Relaxed structures from a DFT study of an adlayer of C2H5 on Al/Ir-terminated IrAl(110)

They can include metastable forms and reference structures, such as a clean host or a free molecule. Learned potentials proposed many of the starting structures, and made any amorphous part.

A slab (Al32C20H50Ir32), relaxed in rev-vdW-DF2 with the first 32 atoms held:
134
Lattice="10.4141 0 0 -3.4714 9.8185 0 0 0 25" pbc="T T F"
Ir 0.868 1.227 6
Al 3.471 1.227 6
Ir 6.075 1.227 6
Al 8.678 1.227 6
Al 0 3.682 6
Ir 2.603 3.682 6
Al 5.207 3.682 6
Ir 7.81 3.682 6
Ir -0.868 6.136 6
Al 1.736 6.136 6
Ir 4.339 6.136 6
Al 6.943 6.136 6
Al -1.736 8.591 6
Ir 0.868 8.591 6
Al 3.471 8.591 6
Ir 6.075 8.591 6
Al 0 0 8.126
Ir 2.603 0 8.126
Al 5.207 0 8.126
Ir 7.81 0 8.126
Ir -0.868 2.455 8.126
Al 1.736 2.455 8.126
Ir 4.339 2.455 8.126
Al 6.943 2.455 8.126
Al -1.736 4.909 8.126
Ir 0.868 4.909 8.126
Al 3.471 4.909 8.126
Ir 6.075 4.909 8.126
Ir -2.603 7.364 8.126
Al 0 7.364 8.126
Ir 2.603 7.364 8.126
Al 5.207 7.364 8.126
Ir 0.869 1.217 10.237
Ir 2.587 3.691 10.196
Ir 7.793 3.683 10.182
Ir -0.847 6.133 10.171
Ir 4.35 6.13 10.184
Ir 6.066 8.592 10.249
Al 3.444 1.224 10.329
Ir 6.085 1.222 10.253
Al 8.669 1.221 10.344
Al -0.007 3.682 10.281
Al 5.191 3.679 10.286
Al 1.759 6.147 10.284
Al 6.954 6.129 10.274
Al -1.723 8.597 10.314
Ir 0.875 8.61 10.257
Al 3.498 8.603 10.341
Al 5.213 0.02 12.343
Al 10.398 0.028 12.33
Al 6.957 2.467 12.346
Al -1.724 4.909 12.331
Al -0.004 7.326 12.312
Ir -0.811 2.501 12.38
Al 1.732 2.498 12.392
Ir 4.261 2.508 12.399
Al 3.486 4.911 12.38
Ir 6.129 4.852 12.364
Ir 0.852 4.975 12.374
Ir 2.708 7.301 12.403
Al 5.233 7.291 12.352
Ir 7.817 7.321 12.367
Ir -0.921 9.789 12.542
Ir 4.35 9.807 12.636
H 0.091 0.339 14.115
H 6.264 8.264 14.111
C 1.193 0.17 14.227
H 6.647 2.026 14.234
H 0.451 7.992 14.153
H 1.33 9.428 14.232
C 0.276 9.073 14.284
C 7.132 1.049 14.443
C 9.004 3.281 14.365
H 7.921 3.417 14.356
H -1.02 4.303 14.379
C 5.314 8.744 14.419
C 1.157 4.802 14.547
C 5.729 5.169 14.484
H 8.314 5.69 14.474
C -2.033 6.781 14.473
H 4.59 7.939 14.49
C 4.253 2.503 14.592
H 4.655 5.006 14.6
H 5.858 6.245 14.604
H -0.96 6.966 14.56
C 2.66 7.354 14.616
H -2.217 8.997 14.649
H 8.135 1.321 14.718
H 4.074 1.438 14.682
H 5.313 2.657 14.73
H 1.017 3.733 14.674
H 2.228 4.964 14.653
H 1.623 7.089 14.736
H 2.74 8.429 14.711
H 1.092 2.188 14.866
C 1.506 1.242 15.221
H 2.56 1.367 15.348
C 6.404 0.627 15.729
H 5.33 0.742 15.669
C 6.408 4.534 15.704
H 9.516 1.649 15.784
C 9.347 2.72 15.759
C 3.632 3.181 15.824
H 2.551 3.313 15.829
H 6.328 3.444 15.775
H 7.468 4.772 15.794
C 0.491 5.428 15.785
C 0.037 9.12 15.815
H -0.563 5.171 15.908
H 0.551 6.516 15.874
C 3.34 6.755 15.858
H 4.433 6.76 15.884
C 7.801 7.146 15.853
C 5.577 9.222 15.863
H 6.753 6.883 15.986
H 6.605 9.552 16.008
H 4.079 4.147 16.052
H 3.024 5.733 16.077
H -2.53 8.192 16.148
H -0.927 8.728 16.127
H 3.142 9.439 16.095
H 1.073 1.044 16.217
H -0.177 3.178 16.2
H 8.413 0.188 16.253
H 3.625 0.285 16.279
H 0.809 8.482 16.275
H 6.728 1.325 16.527
H 8.515 2.933 16.454
H 5.433 8.367 16.539
H 5.931 4.93 16.621
H -2.048 6.576 16.613
H 3.874 2.539 16.697
H 1.01 5.027 16.678
H 3.009 7.36 16.727

A slab (Al32C20H50Ir32), relaxed in rev-vdW-DF2 with the first 32 atoms held:
134
Lattice="10.4141 0 0 -3.4714 9.8185 0 0 0 25" pbc="T T F"
Ir 0.868 1.227 6
Al 3.471 1.227 6
Ir 6.075 1.227 6
Al 8.678 1.227 6
Al 0 3.682 6
Ir 2.603 3.682 6
Al 5.207 3.682 6
Ir 7.81 3.682 6
Ir -0.868 6.136 6
Al 1.736 6.136 6
Ir 4.339 6.136 6
Al 6.943 6.136 6
Al -1.736 8.591 6
Ir 0.868 8.591 6
Al 3.471 8.591 6
Ir 6.075 8.591 6
Al 0 0 8.126
Ir 2.603 0 8.126
Al 5.207 0 8.126
Ir 7.81 0 8.126
Ir -0.868 2.455 8.126
Al 1.736 2.455 8.126
Ir 4.339 2.455 8.126
Al 6.943 2.455 8.126
Al -1.736 4.909 8.126
Ir 0.868 4.909 8.126
Al 3.471 4.909 8.126
Ir 6.075 4.909 8.126
Ir -2.603 7.364 8.126
Al 0 7.364 8.126
Ir 2.603 7.364 8.126
Al 5.207 7.364 8.126
Ir 2.588 3.689 10.189
Ir 7.796 3.686 10.177
Ir -0.852 6.13 10.183
Ir 4.351 6.122 10.182
Ir 0.854 8.598 10.249
Ir 6.075 8.594 10.235
Ir 0.88 1.225 10.262
Al 3.455 1.224 10.344
Ir 6.075 1.22 10.255
Al 8.669 1.213 10.328
Al -0.021 3.669 10.298
Al 5.193 3.68 10.28
Al 1.736 6.123 10.275
Al 6.959 6.14 10.283
Al -1.717 8.609 10.341
Al 3.488 8.593 10.298
Al 6.963 2.478 12.318
Al 8.679 4.897 12.34
Al -0.011 7.349 12.347
Ir 2.647 7.3 12.344
Al 5.216 7.305 12.33
Al 1.726 9.801 12.345
Ir 9.54 2.427 12.418
Al 1.734 2.53 12.358
Ir 4.28 2.536 12.4
Ir 0.805 4.938 12.385
Al 3.468 4.915 12.377
Ir 6.119 4.86 12.367
Ir 7.806 7.351 12.382
Al -3.458 9.789 12.356
Ir 4.32 9.744 12.512
Ir 2.639 0.061 12.661
H 0.604 1.392 14.109
H 5.561 0.439 14.236
H 6.545 1.807 14.164
H 5.477 7.601 14.151
C 5.123 8.66 14.201
C 6.644 0.714 14.254
C 1.665 1.212 14.346
H 2.125 2.217 14.31
H 0.289 7.81 14.254
H 7.952 5.566 14.373
C -2.084 6.592 14.422
C 8.906 3.015 14.498
H -1.394 4.106 14.473
C 1.122 4.676 14.544
C 5.747 5.104 14.515
H -1.001 6.473 14.456
C 2.591 7.296 14.527
C -0.164 8.788 14.508
C 4.256 2.474 14.62
H 7.823 2.886 14.557
H 4.668 4.992 14.615
H 1.596 6.894 14.63
H 2.503 8.37 14.648
H 7.178 9.028 14.621
H 4.013 1.42 14.696
H 0.944 3.609 14.668
H 2.201 4.803 14.65
H 5.933 6.167 14.661
H -1.192 8.552 14.724
H 5.318 2.579 14.779
H 4.236 8.554 14.79
H 9.582 0.595 14.883
C 6.194 9.338 14.993
C 6.961 0.56 15.756
C 1.709 0.893 15.841
C 3.637 3.163 15.843
C 6.387 4.457 15.753
H 7.456 4.642 15.839
C 0.479 5.33 15.778
H 0.522 6.423 15.839
C 3.336 6.764 15.76
H 4.421 6.901 15.797
C -2.485 7.045 15.84
C 9.418 2.687 15.917
H 2.547 3.188 15.897
H 6.253 3.377 15.863
H -0.568 5.057 15.918
C 0.533 9.105 15.858
H 4.406 0.294 15.993
H 7.973 0.846 16.012
H 3.993 4.178 16.005
H 3.133 5.709 15.951
H 6.849 7.076 16.018
H 1.357 8.416 16.041
H 0 3.079 16.116
H 6.143 9.081 16.065
H -2.108 9.711 16.095
H 9.438 1.64 16.212
H -2.075 8.008 16.152
H 3.31 9.377 16.16
H 2.685 1.038 16.286
H 6.288 1.238 16.309
H 1.041 1.587 16.36
H 8.743 3.187 16.637
H 5.926 4.913 16.65
H -2.075 6.316 16.56
H 2.931 7.295 16.647
H 3.979 2.597 16.733
H 1.018 4.961 16.673
H -0.181 8.936 16.676

A slab (Al32C20H50Ir32), relaxed in rev-vdW-DF2 with the first 32 atoms held:
134
Lattice="10.4141 0 0 -3.4714 9.8185 0 0 0 25" pbc="T T F"
Ir 0.868 1.227 6
Al 3.471 1.227 6
Ir 6.075 1.227 6
Al 8.678 1.227 6
Al 0 3.682 6
Ir 2.603 3.682 6
Al 5.207 3.682 6
Ir 7.81 3.682 6
Ir -0.868 6.136 6
Al 1.736 6.136 6
Ir 4.339 6.136 6
Al 6.943 6.136 6
Al -1.736 8.591 6
Ir 0.868 8.591 6
Al 3.471 8.591 6
Ir 6.075 8.591 6
Al 0 0 8.126
Ir 2.603 0 8.126
Al 5.207 0 8.126
Ir 7.81 0 8.126
Ir -0.868 2.455 8.126
Al 1.736 2.455 8.126
Ir 4.339 2.455 8.126
Al 6.943 2.455 8.126
Al -1.736 4.909 8.126
Ir 0.868 4.909 8.126
Al 3.471 4.909 8.126
Ir 6.075 4.909 8.126
Ir -2.603 7.364 8.126
Al 0 7.364 8.126
Ir 2.603 7.364 8.126
Al 5.207 7.364 8.126
Ir 2.594 3.685 10.187
Ir 7.789 3.682 10.178
Ir -0.838 6.132 10.169
Ir 4.35 6.127 10.173
Ir 0.871 1.218 10.258
Ir 6.073 1.224 10.262
Al 8.663 1.224 10.338
Al -0.01 3.684 10.274
Al 5.184 3.668 10.277
Al 1.758 6.149 10.272
Al 6.955 6.136 10.252
Al -1.723 8.614 10.33
Ir 0.859 8.611 10.282
Al 3.496 8.612 10.327
Ir 6.067 8.608 10.255
Al 3.432 1.211 10.35
Ir 6.106 4.853 12.331
Al 8.675 4.914 12.304
Ir 0.859 4.99 12.344
Al -0.033 7.341 12.325
Al 5.212 7.292 12.315
Ir 7.789 7.339 12.326
Al 5.204 0.034 12.364
Al 10.4 0.021 12.382
Ir -0.832 2.499 12.376
Al 1.72 2.52 12.359
Ir 4.24 2.481 12.41
Al 6.942 2.478 12.354
Al 3.476 4.914 12.361
Ir 2.714 7.337 12.38
Ir 7.819 0.031 12.616
Ir 2.533 0.018 12.752
H 6.59 8.72 14.067
H 6.696 2.136 14.248
C -1.907 6.629 14.248
H 0.473 7.929 14.163
H 0.313 0.94 14.317
H -0.873 4.311 14.298
H -0.815 6.65 14.35
H 5.138 7.854 14.328
C 5.518 8.892 14.31
H 1.354 9.38 14.262
C 7.14 1.131 14.443
H 1.62 2.032 14.392
C 9.042 3.344 14.376
H 7.97 3.565 14.361
H 8.272 5.563 14.362
C 0.313 9 14.389
C 1.401 0.953 14.507
C 1.296 4.768 14.486
C 5.689 5.158 14.451
C 4.129 2.457 14.604
H 1.145 3.696 14.636
H 2.374 4.917 14.585
H 4.613 5 14.557
H 5.811 6.235 14.562
C 2.883 7.434 14.585
H 3.076 8.499 14.619
H 3.893 1.403 14.727
H 8.157 1.37 14.7
H 5.195 2.595 14.728
H 1.826 7.274 14.732
H -2.378 8.356 15.405
C -2.47 7.278 15.486
H 6.895 7.031 15.646
C 6.397 0.74 15.734
H 5.365 1.076 15.733
C 6.343 4.559 15.7
C 0.669 5.435 15.716
C 9.348 2.951 15.826
C 3.528 3.163 15.819
H 6.341 3.465 15.762
H 7.375 4.885 15.847
H -0.404 5.27 15.828
H 0.822 6.513 15.79
C 3.521 6.836 15.841
C 5.542 9.3 15.783
H 9.432 0.473 15.931
H 2.443 3.119 15.919
H 3.826 4.204 15.925
H 4.61 6.893 15.921
C 0.26 8.938 15.931
C 1.524 0.791 16.032
H 0.004 2.931 16.039
H 3.224 5.806 16.043
H 2.904 9.501 15.991
H 8.901 2.019 16.178
H 1.127 8.342 16.253
H -0.624 8.449 16.334
H 6.197 8.613 16.33
H 4.583 9.245 16.285
H 3.854 0.084 16.422
H 2.475 1.127 16.429
H -1.929 6.937 16.39
H -2.153 9.619 16.433
H 0.771 1.446 16.487
H 8.926 3.728 16.488
H 6.893 1.262 16.573
H 5.786 4.916 16.588
H 1.142 5.002 16.62
H 3.946 2.655 16.714
H 3.129 7.421 16.7

A slab (Al32C20H50Ir32), relaxed in rev-vdW-DF2 with the first 32 atoms held:
134
Lattice="10.4141 0 0 -3.4714 9.8185 0 0 0 25" pbc="T T F"
Ir 0.868 1.227 6
Al 3.471 1.227 6
Ir 6.075 1.227 6
Al 8.678 1.227 6
Al 0 3.682 6
Ir 2.603 3.682 6
Al 5.207 3.682 6
Ir 7.81 3.682 6
Ir -0.868 6.136 6
Al 1.736 6.136 6
Ir 4.339 6.136 6
Al 6.943 6.136 6
Al -1.736 8.591 6
Ir 0.868 8.591 6
Al 3.471 8.591 6
Ir 6.075 8.591 6
Al 0 0 8.126
Ir 2.603 0 8.126
Al 5.207 0 8.126
Ir 7.81 0 8.126
Ir -0.868 2.455 8.126
Al 1.736 2.455 8.126
Ir 4.339 2.455 8.126
Al 6.943 2.455 8.126
Al -1.736 4.909 8.126
Ir 0.868 4.909 8.126
Al 3.471 4.909 8.126
Ir 6.075 4.909 8.126
Ir -2.603 7.364 8.126
Al 0 7.364 8.126
Ir 2.603 7.364 8.126
Al 5.207 7.364 8.126
Ir 0.866 1.216 10.238
Ir 2.584 3.69 10.196
Ir 7.79 3.683 10.181
Ir -0.849 6.133 10.171
Ir 4.348 6.13 10.184
Ir 6.064 8.592 10.249
Al 3.44 1.223 10.329
Ir 6.082 1.222 10.253
Al 8.665 1.22 10.343
Al -0.01 3.681 10.281
Al 5.188 3.678 10.285
Al 1.756 6.146 10.284
Al 6.951 6.129 10.274
Al -1.726 8.597 10.315
Ir 0.872 8.61 10.257
Al 3.496 8.602 10.341
Al 5.207 0.021 12.343
Al 10.391 0.028 12.331
Al 6.952 2.467 12.345
Al -1.73 4.909 12.331
Al -0.008 7.326 12.313
Ir -0.818 2.5 12.38
Al 1.726 2.497 12.392
Ir 4.255 2.506 12.398
Al 3.48 4.91 12.38
Ir 6.122 4.85 12.363
Ir 0.846 4.974 12.374
Ir 2.702 7.3 12.402
Al 5.228 7.291 12.352
Ir 7.81 7.319 12.367
Ir -0.93 9.788 12.544
Ir 4.343 9.807 12.636
H 0.081 0.337 14.115
H 6.252 8.266 14.117
C 1.182 0.168 14.23
H 6.633 2.026 14.232
H 0.432 7.983 14.156
H 1.317 9.416 14.233
C 0.262 9.065 14.287
C 7.118 1.048 14.442
C 8.99 3.281 14.362
H 7.907 3.415 14.353
H -1.036 4.304 14.377
C 5.301 8.744 14.422
C 1.143 4.8 14.548
C 5.714 5.166 14.481
H 8.291 5.688 14.476
C -2.05 6.778 14.475
H 4.579 7.936 14.491
C 4.234 2.498 14.59
H 4.64 5.004 14.595
H 5.843 6.242 14.601
H -0.977 6.959 14.565
C 2.649 7.351 14.615
H -2.229 8.993 14.649
H 8.12 1.32 14.72
H 4.045 1.434 14.678
H 5.294 2.642 14.733
H 1.003 3.731 14.673
H 2.214 4.964 14.656
H 1.613 7.083 14.734
H 2.726 8.426 14.711
H 1.088 2.185 14.869
C 1.491 1.236 15.228
H 2.545 1.354 15.37
C 6.384 0.626 15.725
H 5.31 0.739 15.658
C 6.391 4.529 15.701
H 9.497 1.648 15.782
C 9.334 2.72 15.756
C 3.615 3.18 15.821
H 2.534 3.309 15.83
H 6.311 3.44 15.771
H 7.45 4.768 15.794
C 0.476 5.426 15.785
C 0.023 9.111 15.817
H -0.58 5.171 15.906
H 0.539 6.513 15.875
C 3.328 6.754 15.859
H 4.42 6.756 15.884
C 7.782 7.146 15.855
C 5.559 9.222 15.865
H 4.06 4.148 16.045
H 6.734 6.879 15.987
H 6.585 9.556 16.013
H 3.009 5.733 16.081
H -2.553 8.192 16.148
H -0.943 8.722 16.128
H 3.122 9.438 16.092
H 1.045 1.04 16.218
H -0.187 3.174 16.195
H 8.39 0.185 16.254
H 3.615 0.274 16.284
H 0.792 8.469 16.276
H 6.703 1.324 16.524
H 8.504 2.938 16.452
H 5.417 8.366 16.542
H 5.911 4.924 16.618
H -2.066 6.578 16.617
H 3.862 2.541 16.696
H 0.992 5.023 16.679
H 2.999 7.362 16.727
